Relaxed structures: P63/mmc PdTe(10-10) on Fm-3m Cu(110)

3 cells of PdTe(10-10) on 8 of Cu(110), with [1-21-3] along [001]; the film is strained by +2.1% and −1.2% in the plane and −0.4% along its normal. The learned potential PET-MAD placed the film on the substrate, for up to three pairs of terminations. DFT then relaxed up to 6 Å on each side of the interface, with the rest of the substrate held and the rest of the film rigid, and the same atoms of each slab alone.

The interface (80 Cu, 24 Pd and 24 Te atoms), relaxed in r2SCAN+rVV10:
128
Lattice="0 7.1388 0 -10.0957 0 0 0 0 40.32" pbc="T T F"
Cu -8.83 1.783 7.351
Cu -6.306 1.783 7.351
Cu -3.782 1.783 7.351
Cu -1.258 1.783 7.351
Cu -8.83 5.352 7.351
Cu -6.306 5.352 7.351
Cu -3.782 5.352 7.351
Cu -1.258 5.352 7.351
Cu -10.092 3.568 8.486
Cu -7.568 3.568 8.486
Cu -5.044 3.568 8.486
Cu -2.52 3.568 8.486
Cu -10.092 7.137 8.486
Cu -7.568 7.137 8.486
Cu -5.044 7.137 8.486
Cu -2.52 7.137 8.486
Cu -8.829 1.785 9.784
Cu -6.305 1.785 9.784
Cu -3.781 1.785 9.784
Cu -1.257 1.785 9.784
Cu -8.829 5.354 9.784
Cu -6.305 5.354 9.784
Cu -3.781 5.354 9.784
Cu -1.257 5.354 9.784
Cu -10.094 0 11.019
Cu -7.57 0 11.019
Cu -5.046 0 11.019
Cu -2.523 0 11.019
Cu -10.094 3.569 11.019
Cu -7.57 3.569 11.019
Cu -5.046 3.569 11.019
Cu -2.523 3.569 11.019
Cu -8.834 1.785 12.257
Cu -6.31 1.785 12.257
Cu -3.786 1.785 12.257
Cu -1.262 1.785 12.257
Cu -8.834 5.354 12.257
Cu -6.31 5.354 12.257
Cu -3.786 5.354 12.257
Cu -1.262 5.354 12.257
Cu -2.514 0.002 13.528
Cu 0 0.006 13.525
Cu -7.574 3.575 13.532
Cu -5.048 3.572 13.508
Cu -2.519 3.567 13.529
Cu -0.001 3.567 13.527
Cu -7.58 7.137 13.522
Cu -5.049 7.137 13.512
Cu -8.83 1.794 14.806
Cu -6.318 1.785 14.761
Cu -3.781 1.782 14.785
Cu -1.259 1.789 14.817
Cu -8.836 5.349 14.806
Cu -6.317 5.362 14.804
Cu -3.781 5.363 14.773
Cu -1.254 5.352 14.786
Cu -7.585 0 16.047
Cu -5.051 0.004 16.01
Cu -5.048 3.586 15.99
Cu -10.094 0.005 16.052
Cu -10.088 3.561 16.068
Cu -7.562 3.577 16.08
Cu -2.517 3.583 16.057
Cu -2.508 7.137 16.066
Cu -6.298 1.785 17.229
Cu -8.824 1.782 17.337
Cu -3.765 1.804 17.276
Cu -1.268 1.796 17.329
Cu -8.816 5.339 17.3
Cu -1.243 5.343 17.304
Cu -6.32 5.39 17.338
Cu -3.802 5.379 17.271
Cu -4.982 0.091 18.445
Cu -5.088 3.584 18.384
Cu -10.069 7.12 18.542
Cu -7.469 0.136 18.585
Cu -10.09 3.552 18.636
Cu -2.569 3.692 18.551
Cu -2.547 6.999 18.582
Cu -7.512 3.361 18.661
Te -8.598 5.323 19.959
Te -1.459 1.651 20.051
Pd -5.931 5.632 20.114
Pd -8.803 1.609 20.266
Pd -4.076 0.693 20.744
Te -4.311 3.481 20.69
Pd -1.488 4.178 20.902
Pd -0.411 6.644 21.187
Pd -7.009 3.367 21.385
Te -6.545 0.728 21.746
Te -2.844 6.015 22.323
Te -9.538 3.328 22.481
Te -2.92 2.195 23.644
Te -6.247 4.57 23.645
Te -9.617 6.99 23.657
Pd -7.048 7.082 24.534
Pd -3.679 4.601 24.68
Pd -5.39 2.207 24.809
Pd -0.367 2.212 24.764
Pd -8.759 4.648 24.778
Pd -2.043 6.979 24.803
Te -7.917 2.236 25.946
Te -1.186 4.616 25.946
Te -4.551 6.995 25.946
Te -1.186 1.046 27.136
Te -4.551 3.425 27.136
Te -7.916 5.805 27.136
Pd -8.772 1.031 28.333
Pd -3.708 1.054 28.331
Pd -7.073 3.434 28.331
Pd -2.041 3.41 28.333
Pd -5.407 5.79 28.333
Pd -0.343 5.813 28.331
Te -6.238 1.04 29.463
Te -9.604 3.419 29.463
Te -2.873 5.799 29.463
Te -2.872 2.223 30.83
Te -6.237 4.602 30.83
Te -9.602 6.982 30.83
Pd -5.414 2.198 31.839
Pd -0.331 2.245 31.837
Pd -8.779 4.577 31.839
Pd -3.697 4.625 31.837
Pd -7.062 7.004 31.837
Pd -2.048 6.957 31.839
Te -7.918 2.22 33.043
Te -1.187 4.6 33.043
Te -4.553 6.98 33.043

The strained slab of P63/mmc PdTe(10-10) alone (24 Pd and 24 Te atoms), relaxed in r2SCAN+rVV10:
48
Lattice="0 7.1388 0 -10.0957 0 0 0 0 26.88" pbc="T T F"
Te -1.155 1.085 6.965
Te -4.52 3.464 6.965
Te -7.885 5.844 6.965
Pd -8.757 1.09 8.133
Pd -3.648 1.081 8.134
Pd -7.013 3.461 8.134
Pd -2.027 3.469 8.133
Pd -5.392 5.849 8.133
Pd -0.283 5.84 8.134
Te -6.202 1.086 9.142
Te -9.568 3.466 9.142
Te -2.837 5.845 9.142
Te -2.838 2.279 10.528
Te -6.203 4.659 10.528
Te -9.568 7.038 10.528
Pd -5.364 2.27 11.621
Pd -0.313 2.291 11.623
Pd -8.729 4.65 11.621
Pd -3.678 4.67 11.623
Pd -7.043 7.05 11.623
Pd -1.999 7.03 11.621
Te -7.885 2.283 12.845
Te -1.154 4.662 12.845
Te -4.519 7.042 12.845
Te -1.154 1.092 14.036
Te -4.519 3.472 14.036
Te -7.884 5.851 14.036
Pd -8.74 1.077 15.232
Pd -3.676 1.101 15.23
Pd -7.041 3.48 15.23
Pd -2.009 3.457 15.232
Pd -5.375 5.836 15.232
Pd -0.311 5.86 15.23
Te -6.206 1.086 16.362
Te -9.572 3.466 16.362
Te -2.841 5.846 16.362
Te -2.84 2.269 17.729
Te -6.205 4.649 17.729
Te -9.57 7.028 17.729
Pd -5.382 2.244 18.738
Pd -0.299 2.292 18.736
Pd -8.747 4.624 18.738
Pd -3.665 4.671 18.736
Pd -2.016 7.003 18.738
Pd -7.03 7.051 18.736
Te -7.886 2.267 19.942
Te -1.155 4.647 19.942
Te -4.521 7.026 19.942
